Relaxed crystal structures

Nd2Fe15Al2 (R-3m), relaxed in r2SCAN:
{"group": "R-3m", "cell": {"a": 8.656, "c": 12.656}, "sites": [["Nd", "6c", 0, 0, 0.3472], ["Fe", "9d", 0.5, 0, 0.5], ["Fe", "18f", 0.2889, 0, 0], ["Fe", "18h", 0.1657, 0.8343, 0.1757], ["Al", "6c", 0, 0, 0.1024]]}

NdFeRu (Imma), relaxed in r2SCAN:
{"group": "Imma", "cell": {"a": 5.25, "b": 5.556, "c": 7.461}, "sites": [["Nd", "4e", 0, 0.25, 0.6274], ["Fe", "4c", 0.25, 0.25, 0.25], ["Ru", "4a", 0, 0, 0]]}
